Relaxed structures: ScInSe2

In ScInSe2, a fraction x of the In atoms was replaced by Tl. Every composition used one cell of 16 atoms with 4 of these sites, and the atoms and the lattice relaxed.

ScInSe2 (R-3m), relaxed in HSE06:
{"group": "R-3m", "cell": {"a": 3.924, "c": 23.071}, "sites": [["In", "3b", 0, 0, 0.5], ["Sc", "3a", 0, 0, 0], ["Se", "6c", 0, 0, 0.2677]]}

ScInSe2 (R-3m), relaxed in r2SCANh+SOC:
{"group": "R-3m", "cell": {"a": 3.921, "c": 22.998}, "sites": [["In", "3b", 0, 0, 0.5], ["Sc", "3a", 0, 0, 0], ["Se", "6c", 0, 0, 0.2674]]}

Sc4TlIn3Se8 (R-3m), relaxed in PBEsol:
{"group": "R-3m", "cell": {"a": 7.735, "c": 22.617}, "sites": [["In", "9d", 0, 0.5, 0.5], ["Sc", "3a", 0, 0, 0], ["Sc", "9e", 0, 0.5, 0], ["Se", "6c", 0, 0, 0.2657], ["Se", "18h", 0.0015, 0.5008, 0.7339], ["Tl", "3b", 0, 0, 0.5]]}

Sc4TlIn3Se8 (R-3m), relaxed in r2SCAN:
{"group": "R-3m", "cell": {"a": 7.867, "c": 22.998}, "sites": [["In", "9d", 0, 0.5, 0.5], ["Sc", "3a", 0, 0, 0], ["Sc", "9e", 0, 0.5, 0], ["Se", "6c", 0, 0, 0.2673], ["Se", "18h", 0.0013, 0.5006, 0.7324], ["Tl", "3b", 0, 0, 0.5]]}

Sc4TlIn3Se8 (R-3m), relaxed in r2SCANh+SOC:
{"group": "R-3m", "cell": {"a": 7.861, "c": 23.021}, "sites": [["In", "9e", 0, 0.5, 0], ["Sc", "3b", 0, 0, 0.5], ["Sc", "9d", 0, 0.5, 0.5], ["Se", "6c", 0, 0, 0.2324], ["Se", "18h", 0.001, 0.5005, 0.2322], ["Tl", "3a", 0, 0, 0]]}

Sc2TlInSe4 (P2/m), relaxed in HSE06:
{"group": "P2/m", "cell": {"a": 6.833, "b": 3.943, "c": 8.033, "beta": 106.45}, "sites": [["In", "1g", 0.5, 0, 0.5], ["Sc", "1a", 0, 0, 0], ["Sc", "1e", 0.5, 0.5, 0], ["Se", "2m", 0.2695, 0, 0.8054], ["Se", "2n", 0.2327, 0.5, 0.1953], ["Tl", "1f", 0, 0.5, 0.5]]}

Sc2TlInSe4 (P2/m), relaxed in PBEsol:
{"group": "P2/m", "cell": {"a": 6.719, "b": 3.878, "c": 7.885, "beta": 106.49}, "sites": [["In", "1g", 0.5, 0, 0.5], ["Sc", "1a", 0, 0, 0], ["Sc", "1e", 0.5, 0.5, 0], ["Se", "2m", 0.2682, 0, 0.8002], ["Se", "2n", 0.235, 0.5, 0.201], ["Tl", "1f", 0, 0.5, 0.5]]}

Sc2TlInSe4 (P2/m), relaxed in r2SCANh+SOC:
{"group": "P2/m", "cell": {"a": 6.823, "b": 3.938, "c": 8.01, "beta": 106.48}, "sites": [["In", "1g", 0.5, 0, 0.5], ["Sc", "1a", 0, 0, 0], ["Sc", "1e", 0.5, 0.5, 0], ["Se", "2m", 0.2692, 0, 0.8045], ["Se", "2n", 0.233, 0.5, 0.1962], ["Tl", "1f", 0, 0.5, 0.5]]}

Sc4Tl3InSe8 (R-3m), relaxed in PBEsol:
{"group": "R-3m", "cell": {"a": 7.778, "c": 22.72}, "sites": [["In", "3a", 0, 0, 0], ["Sc", "3b", 0, 0, 0.5], ["Sc", "9d", 0, 0.5, 0.5], ["Se", "6c", 0, 0, 0.2327], ["Se", "18h", 0.0014, 0.5007, 0.7669], ["Tl", "9e", 0, 0.5, 0]]}

Sc4Tl3InSe8 (R-3m), relaxed in r2SCAN:
{"group": "R-3m", "cell": {"a": 7.902, "c": 23.087}, "sites": [["In", "3a", 0, 0, 0], ["Sc", "3b", 0, 0, 0.5], ["Sc", "9d", 0, 0.5, 0.5], ["Se", "6c", 0, 0, 0.2315], ["Se", "18h", 0.0012, 0.5006, 0.7682], ["Tl", "9e", 0, 0.5, 0]]}

Sc4Tl3InSe8 (R-3m), relaxed in r2SCANh+SOC:
{"group": "R-3m", "cell": {"a": 7.892, "c": 23.068}, "sites": [["In", "3a", 0, 0, 0], ["Sc", "3b", 0, 0, 0.5], ["Sc", "9d", 0, 0.5, 0.5], ["Se", "6c", 0, 0, 0.2315], ["Se", "18h", 0.001, 0.5005, 0.7683], ["Tl", "9e", 0, 0.5, 0]]}

ScTlSe2 (R-3m), relaxed in HSE06:
{"group": "R-3m", "cell": {"a": 3.962, "c": 23.161}, "sites": [["Sc", "3a", 0, 0, 0], ["Se", "6c", 0, 0, 0.2689], ["Tl", "3b", 0, 0, 0.5]]}

ScTlSe2 (R-3m), relaxed in r2SCANh+SOC:
{"group": "R-3m", "cell": {"a": 3.953, "c": 23.092}, "sites": [["Sc", "3a", 0, 0, 0], ["Se", "6c", 0, 0, 0.2686], ["Tl", "3b", 0, 0, 0.5]]}
